Relaxed surfaces of Mg2CdS3 (Fdd2)

Miller indices refer to the conventional cell with roughly a = 8.2 Å, b = 24.5 Å, c = 11.6 Å. A slab's termination, or an adsorbate's site, needn't be the most stable one. Unless it was free, the lattice is the bulk crystal's, which may come from another functional.

A (010) slab (4 Cd, 8 Mg and 12 S atoms), relaxed in r2SCAN:
24
Lattice="7.0191 0 0 -2.3407 6.6174 0 0 0 24.5465" pbc="T T F"
S 2.396 0.864 7.117
S 4.664 4.072 7.138
Mg 2.527 3.174 7.59
Cd -2.091 6.446 7.67
Mg 3.46 0.049 9.134
Mg 5.78 3.343 9.158
S 1.061 4.213 9.187
S 5.746 0.899 9.356
S 2.249 0.816 11.158
S 4.679 4.208 11.211
Mg 6.944 0.045 11.326
Cd 2.271 3.364 11.29
Mg 5.773 3.354 13.22
Cd 3.441 0.056 13.256
S 5.849 0.899 13.335
S 1.079 4.125 13.388
S 4.575 4.207 15.191
Mg 6.95 0.035 15.389
S 2.231 0.904 15.359
Mg 2.289 3.358 15.413
Cd -0.921 3.137 16.876
Mg 1.357 6.482 16.956
S 5.834 0.763 17.408
S 1.225 4.172 17.429

A (100) slab (12 Cd, 24 Mg and 36 S atoms), relaxed in r2SCAN:
72
Lattice="11.4628 0 0 -5.7314 12.1571 0 0 0 24.6374" pbc="T T F"
S -4.315 10.177 7.033
S 7.088 2.012 7.081
S 1.495 1.966 7.171
S 7.194 5.991 7.182
S 1.529 6.169 7.172
S 1.43 10.155 7.216
Mg 0.259 0.002 7.622
Mg 5.966 4.021 7.629
Mg 0.292 8.131 7.633
Cd 0.364 4.079 7.683
Cd 6.028 8.087 7.669
Mg 0.259 12.156 7.654
Cd 8.516 2.004 9.145
Mg 2.81 2.026 9.207
Mg 2.825 6.097 9.217
Mg 8.533 6.061 9.196
S -1.512 8.057 9.22
Mg 2.818 10.131 9.194
Cd -2.963 10.154 9.161
S 4.264 0.059 9.336
S 4.191 4.058 9.255
S 4.285 12.096 9.313
S -1.499 4.086 9.362
S 4.203 8.115 9.391
S 1.342 2.019 11.214
S 1.368 10.181 11.205
S 7.102 1.972 11.31
S 1.413 5.997 11.262
S 7.158 6.162 11.262
Cd -0.071 8.077 11.345
S -4.389 10.142 11.319
Mg 11.401 0.003 11.355
Mg -0.065 4.035 11.358
Cd 5.676 4.082 11.354
Mg 5.675 8.122 11.364
Mg -0.076 12.154 11.362
Cd 2.795 1.999 13.292
Mg 8.541 2.043 13.274
S -1.524 4.064 13.318
Mg 2.79 6.076 13.275
Mg 8.536 6.082 13.282
S 4.237 8.051 13.327
Mg -2.93 10.113 13.279
Cd 2.81 10.161 13.283
S 10.024 0.084 13.376
S 4.234 4.102 13.432
S -1.524 8.097 13.424
S -1.453 12.076 13.376
S 7.069 2.036 15.246
S 7.151 6.017 15.324
S 1.399 6.138 15.301
S -4.364 10.164 15.275
Mg 5.69 0.019 15.42
S 1.353 1.978 15.417
Mg 5.684 4.053 15.443
Mg -0.055 8.104 15.43
S 1.325 10.137 15.382
Mg 5.667 12.139 15.441
Cd -0.097 4.076 15.476
Cd 5.651 8.083 15.492
Cd 8.894 2.009 16.968
Mg 3.158 2.053 17.005
Mg -2.607 6.08 17.016
Mg 3.125 6.077 16.983
Mg 3.1 10.099 17.008
Cd -2.502 10.158 16.955
S 4.296 4.077 17.421
S 4.394 0.09 17.465
S -1.371 8.045 17.466
S 4.328 12.069 17.455
S -1.449 4.098 17.604
S 4.222 8.091 17.556

A (132) slab (24 Cd, 48 Mg and 72 S atoms), relaxed in r2SCAN with the first 48 atoms held:
144
Lattice="17.1922 0 0 -5.7316 16.2099 0 0 0 24.6506" pbc="T T F"
S -4.237 12.152 11.244
S 7.221 16.202 11.242
Cd 2.894 2.015 11.303
Cd 8.566 2.046 11.335
Mg 14.326 2.029 11.32
S 1.353 4.041 11.318
S 12.859 3.996 11.31
S 7.1 4.131 11.329
Cd 2.842 6.104 11.34
Mg 8.595 6.082 11.32
Cd 14.348 6.062 11.298
S 1.372 8.186 11.331
Mg -2.849 10.133 11.311
Mg 2.864 10.129 11.326
Mg 8.577 10.143 11.321
S 1.51 12.162 11.334
Mg -2.867 14.181 11.326
Mg 2.856 14.203 11.329
Mg 8.602 14.178 11.303
S -4.311 16.151 11.271
S 1.382 16.164 11.321
S 7.211 8.107 11.369
S 12.904 8.157 11.382
S 7.196 12.17 11.38
Mg 5.73 0.003 13.346
Mg 5.712 4.064 13.347
Mg 11.478 4.054 13.337
S 10.09 6.073 13.271
Mg 5.736 8.099 13.33
S -1.484 10.085 13.347
S 4.356 10.123 13.269
S 10.016 10.072 13.297
Cd 11.489 12.146 13.33
Mg 5.729 12.16 13.346
S 4.262 14.127 13.336
S 9.948 14.172 13.344
Cd 5.751 16.193 13.324
Cd 17.169 0.025 13.366
S 4.346 2.028 13.395
S 10.039 2.078 13.408
S 15.699 2.107 13.357
Mg -0.001 4.05 13.352
S -1.356 6.083 13.361
S 4.331 6.091 13.406
Mg -0.009 8.124 13.355
Mg 11.46 8.102 13.352
Cd -0.031 12.177 13.361
S -1.497 14.262 13.355
S 12.726 -0.001 7.147
S 7.198 8.109 7.098
S 12.879 8.12 7.127
S 1.461 12.149 7.091
S 7.085 12.098 7.082
S 1.316 0.093 7.202
S 1.397 4.048 7.242
S 7.066 4.117 7.196
S 12.782 4.162 7.214
S 1.383 8.104 7.241
S 12.769 12.092 7.193
S 1.334 16.131 7.196
Mg 2.525 6.078 7.646
Mg 8.303 6.085 7.615
Mg 14.032 6.121 7.631
Mg -3.181 10.131 7.634
Mg 2.551 10.119 7.611
Mg 8.301 10.134 7.601
Mg 2.573 14.166 7.628
Mg 2.572 2.046 7.656
Cd 8.23 2.017 7.674
Cd 13.936 2.058 7.695
Cd -3.275 14.197 7.686
Cd 8.256 14.174 7.665
Mg -0.001 0.024 9.235
Mg 11.477 0.003 9.238
S 4.392 2.022 9.236
Mg 0.018 4.045 9.225
Mg 5.755 4.066 9.238
S -1.36 6.08 9.226
Mg 0.023 8.114 9.242
Cd 5.808 8.097 9.201
Cd 11.487 8.127 9.226
Cd 0.068 12.146 9.19
Cd 5.762 12.164 9.233
Mg 11.475 12.153 9.243
Mg 0.025 16.19 9.236
S 10.126 2.041 9.312
Mg 11.471 4.086 9.251
S 4.311 6.036 9.255
S 10.001 6.046 9.316
S -1.445 10.083 9.298
S 4.251 10.116 9.307
S 9.985 10.203 9.315
S 4.278 14.25 9.326
S 15.803 2.039 9.368
S -1.408 14.216 9.36
S 10.098 14.187 9.356
S 7.237 -0.002 15.286
S 1.511 4.05 15.283
S 7.178 4.013 15.308
S 1.42 8.069 15.344
S 1.492 0.005 15.419
Mg 2.887 2.023 15.419
Mg 8.605 2.034 15.436
Mg 14.337 2.04 15.432
S 12.876 4.016 15.362
Mg 2.871 6.095 15.418
Cd 8.671 6.079 15.432
S 7.109 8.099 15.366
S 12.859 8.164 15.364
Mg -2.848 10.12 15.421
Cd 2.948 10.124 15.437
S -4.228 12.15 15.406
S 1.458 12.199 15.43
S 7.123 12.221 15.366
Mg -2.857 14.182 15.434
Mg 2.888 14.184 15.412
Mg 8.616 14.169 15.435
S 7.268 16.208 15.373
Cd 14.358 6.097 15.479
Cd 8.621 10.152 15.466
Cd 11.087 0.023 16.988
Cd -0.323 4.05 16.994
Cd 5.331 4.081 16.991
Mg 11.143 4.069 17.033
Mg -0.292 8.105 17.035
Mg -0.326 12.129 17.033
Mg 11.177 12.155 17.02
Cd -0.35 16.186 16.968
Mg 11.145 16.194 17.01
Mg 5.404 8.113 17.055
Mg 11.152 8.134 17.059
Mg 5.408 12.171 17.05
S -1.476 10.106 17.416
S 10.01 14.164 17.409
S 4.13 2.012 17.512
S 15.67 1.969 17.456
S 9.904 2.107 17.481
S 10.048 6.103 17.54
S 4.143 6.162 17.484
S -1.542 14.106 17.47
S 4.176 14.142 17.465
S -1.47 6.13 17.606
S 4.308 10.142 17.56
S 10.031 10.155 17.552
